Relaxed structures: Imm2 Cu2GeTe3(010) on Fm-3m ZrN(100)

5 cells of Cu2GeTe3(010) on 12 of ZrN(100), with [10-1] along [01-3]; the film is strained by +1.5% and −1.6% in the plane and +0.3% along its normal. The learned potential PET-MAD placed the film on the substrate, for up to three pairs of terminations. DFT then relaxed up to 6 Å on each side of the interface, with the rest of the substrate held and the rest of the film rigid, and the same atoms of each slab alone.

The interface (20 Cu, 10 Ge, 72 N, 30 Te and 72 Zr atoms), relaxed in r2SCAN+rVV10:
204
Lattice="3.2387 6.4773 0 -16.1933 6.4773 0 0 0 38.4" pbc="T T F"
N -6.473 3.24 6.611
N -3.234 3.24 6.611
N 0.004 3.24 6.611
N -16.189 6.478 6.611
N -12.95 6.478 6.611
N -9.712 6.478 6.611
N -6.473 6.478 6.611
N -3.234 6.478 6.611
N 0.004 6.478 6.611
N -12.95 9.717 6.611
N -9.712 9.717 6.611
N -6.473 9.717 6.611
Zr -1.618 1.62 6.815
Zr -11.334 4.858 6.815
Zr -8.095 4.858 6.815
Zr -4.857 4.858 6.815
Zr -1.618 4.858 6.815
Zr 1.621 4.858 6.815
Zr -14.573 8.097 6.815
Zr -11.334 8.097 6.815
Zr -8.095 8.097 6.815
Zr -4.856 8.097 6.815
Zr -1.618 8.097 6.815
Zr -11.334 11.336 6.815
N -1.617 1.619 8.966
Zr -6.478 3.237 8.999
Zr -3.239 3.238 8.999
Zr 0 3.237 8.999
N -11.333 4.857 8.966
N -8.095 4.857 8.966
N -4.856 4.857 8.966
N -1.617 4.857 8.966
N 1.621 4.857 8.966
Zr -12.955 6.476 8.999
Zr -9.716 6.476 8.999
Zr -6.478 6.476 8.999
Zr -3.239 6.476 8.999
Zr 0 6.476 8.999
Zr 3.238 6.476 8.999
N -14.572 8.096 8.966
N -11.333 8.096 8.966
N -8.095 8.096 8.966
N -4.856 8.096 8.966
N -1.617 8.096 8.966
Zr -12.955 9.715 8.999
Zr -9.716 9.715 8.999
Zr -6.478 9.715 8.999
N -11.333 11.335 8.966
N 0 0 11.276
Zr -1.619 1.619 11.276
N -6.477 3.239 11.276
N -3.239 3.239 11.276
N 0 3.239 11.276
Zr -11.335 4.858 11.276
Zr -8.097 4.858 11.276
Zr -4.858 4.858 11.276
Zr -1.619 4.858 11.276
Zr 1.619 4.858 11.276
N -12.955 6.477 11.276
N -9.716 6.477 11.276
N -6.477 6.477 11.276
N -3.239 6.477 11.276
N 0 6.477 11.276
Zr -14.574 8.097 11.276
Zr -11.335 8.097 11.276
Zr -8.097 8.097 11.276
Zr -4.858 8.097 11.276
Zr -1.619 8.097 11.276
N -12.955 9.716 11.276
N -9.716 9.716 11.276
N -6.477 9.716 11.276
Zr -11.335 11.335 11.276
Zr 0 0 13.566
N -1.619 1.619 13.566
Zr -6.477 3.239 13.566
Zr -3.239 3.239 13.566
Zr 0 3.239 13.566
N -11.335 4.858 13.566
N -8.097 4.858 13.566
N -4.858 4.858 13.566
N -1.619 4.858 13.566
N 1.619 4.858 13.566
Zr -12.955 6.477 13.566
Zr -9.716 6.477 13.566
Zr -6.477 6.477 13.566
Zr -3.239 6.477 13.566
Zr 0 6.477 13.566
N -14.574 8.097 13.566
N -11.335 8.097 13.566
N -8.097 8.097 13.566
N -4.858 8.097 13.566
N -1.619 8.097 13.566
Zr -12.955 9.716 13.566
Zr -9.716 9.716 13.566
Zr -6.477 9.716 13.566
N -11.335 11.335 13.566
Zr -1.617 1.625 15.831
Zr -11.344 4.857 15.824
Zr -8.093 4.859 15.822
Zr -4.85 4.859 15.841
Zr -1.625 4.864 15.829
Zr 1.628 4.851 15.84
Zr -14.584 8.098 15.839
Zr -11.332 8.092 15.827
Zr -8.106 8.097 15.837
Zr -4.852 8.102 15.824
Zr -1.617 8.106 15.842
Zr -11.351 11.329 15.828
N -6.472 3.25 15.908
N -3.236 3.24 15.911
N 0.002 3.244 15.921
N -12.963 6.474 15.914
N -9.722 6.474 15.907
N -6.475 6.48 15.912
N -3.236 6.484 15.925
N 0 6.482 15.916
N 3.236 6.476 15.888
N -12.959 9.704 15.921
N -9.72 9.718 15.904
N -6.482 9.714 15.91
N -8.073 4.852 18.047
N -1.603 4.89 18.048
N -11.347 8.041 18.05
N -4.91 8.122 18.023
N -1.626 1.619 18.099
Zr -6.473 3.232 18.111
Zr 0.009 3.232 18.113
Zr -3.232 3.258 18.125
N -11.36 4.851 18.118
Zr -12.975 6.466 18.07
Zr -9.735 6.468 18.12
Zr -6.477 6.485 18.073
Zr -0.003 6.487 18.075
Zr 3.213 6.461 18.115
N -14.561 8.104 18.124
N -1.585 8.117 18.126
Zr -12.925 9.702 18.131
Zr -9.706 9.702 18.105
Zr -6.477 9.738 18.081
N -11.349 11.349 18.07
N 1.615 4.847 18.158
N -4.856 4.872 18.16
Zr -3.243 6.509 18.152
N -8.086 8.103 18.165
Te -1.953 4.058 20.906
Te -3.702 7.97 20.91
Te -11.114 9.485 20.877
Te -8.959 5.409 20.959
Te -15.876 6.891 21.05
Cu -9.087 7.961 21.154
Cu -6.88 3.983 21.281
Cu 0.182 2.883 21.402
Cu -1.729 6.515 21.355
Cu -10.72 11.846 21.532
Te -7.495 8.714 23.029
Ge -3.093 3.446 23.24
Te 1.689 3.593 23.237
Te -5.411 4.733 23.164
Ge 2.171 6.179 23.218
Te -0.234 7.279 23.188
Ge -5.084 7.413 23.192
Ge -10.174 4.831 23.255
Te -12.447 6.125 23.294
Ge -12.127 8.784 23.288
Cu -8.638 8.045 25.234
Cu 0.376 2.878 25.306
Cu -6.716 4.133 25.282
Cu -1.582 6.73 25.298
Te -3.724 8.089 25.342
Cu -10.628 11.936 25.309
Te -1.777 4.196 25.353
Te -8.839 5.51 25.371
Te -15.981 6.834 25.373
Te -10.777 9.417 25.409
Te -5.31 4.859 27.299
Te -12.435 6.155 27.299
Te -0.128 7.45 27.299
Te -7.253 8.746 27.299
Te -14.378 10.041 27.299
Cu -3.153 3.508 27.366
Cu -10.279 4.804 27.366
Cu 2.028 6.099 27.366
Cu -5.097 7.395 27.366
Cu -12.222 8.69 27.366
Te 0.101 0.275 29.454
Ge 0.564 2.935 29.502
Ge -6.561 4.23 29.502
Te -1.842 4.161 29.454
Ge -13.686 5.526 29.502
Te -8.967 5.457 29.454
Ge -1.379 6.821 29.502
Te -3.785 8.047 29.454
Ge -8.505 8.117 29.502
Te -10.91 9.343 29.454
Cu -3.53 3.311 31.091
Cu -10.655 4.607 31.091
Cu 1.652 5.902 31.091
Cu -5.473 7.198 31.091
Cu -12.598 8.493 31.091
Te 1.662 3.48 31.759
Te -5.463 4.775 31.759
Te -12.589 6.071 31.759
Te -0.282 7.366 31.759
Te -7.407 8.662 31.759

The strained slab of Imm2 Cu2GeTe3(010) alone (20 Cu, 10 Ge and 30 Te atoms), relaxed in r2SCAN+rVV10:
60
Lattice="3.2387 6.4773 0 -16.1933 6.4773 0 0 0 24" pbc="T T F"
Te 0.039 0.259 6.6
Te -1.904 4.145 6.6
Te -9.029 5.44 6.6
Te -3.847 8.031 6.6
Te -10.972 9.327 6.6
Cu 0.019 2.677 7.241
Cu -7.106 3.973 7.242
Cu -1.924 6.564 7.242
Cu -9.049 7.859 7.241
Cu -10.992 11.745 7.241
Ge -3.029 3.573 8.838
Ge -10.154 4.869 8.838
Ge 2.153 6.164 8.838
Ge -4.972 7.459 8.838
Ge -12.097 8.755 8.838
Te 1.688 3.498 8.89
Te -5.437 4.793 8.89
Te -12.562 6.089 8.89
Te -0.255 7.385 8.89
Te -7.38 8.68 8.89
Cu 0.384 2.859 10.981
Cu -6.741 4.155 10.981
Te -1.767 4.214 11.038
Te -8.893 5.509 11.038
Cu -1.56 6.746 10.981
Te -16.018 6.805 11.038
Cu -8.685 8.041 10.981
Te -3.711 8.1 11.038
Te -10.836 9.396 11.038
Cu -10.628 11.928 10.981
Te -5.328 4.86 12.984
Te -12.453 6.155 12.984
Te -0.147 7.451 12.984
Te -7.272 8.746 12.984
Te -14.397 10.042 12.984
Cu -3.172 3.509 13.05
Cu -10.297 4.804 13.05
Cu 2.01 6.1 13.05
Cu -5.115 7.396 13.05
Cu -12.24 8.691 13.05
Te 0.083 0.275 15.139
Te -1.86 4.162 15.139
Te -8.985 5.457 15.139
Te -3.804 8.048 15.139
Te -10.929 9.344 15.139
Ge 0.546 2.936 15.187
Ge -6.58 4.231 15.187
Ge -13.705 5.527 15.187
Ge -1.398 6.822 15.187
Ge -8.523 8.117 15.187
Cu -3.548 3.312 16.776
Cu -10.673 4.607 16.776
Cu 1.634 5.903 16.776
Cu -5.491 7.198 16.776
Cu -12.616 8.494 16.776
Te 1.643 3.481 17.444
Te -5.482 4.776 17.444
Te -12.607 6.072 17.444
Te -0.3 7.367 17.444
Te -7.425 8.662 17.444
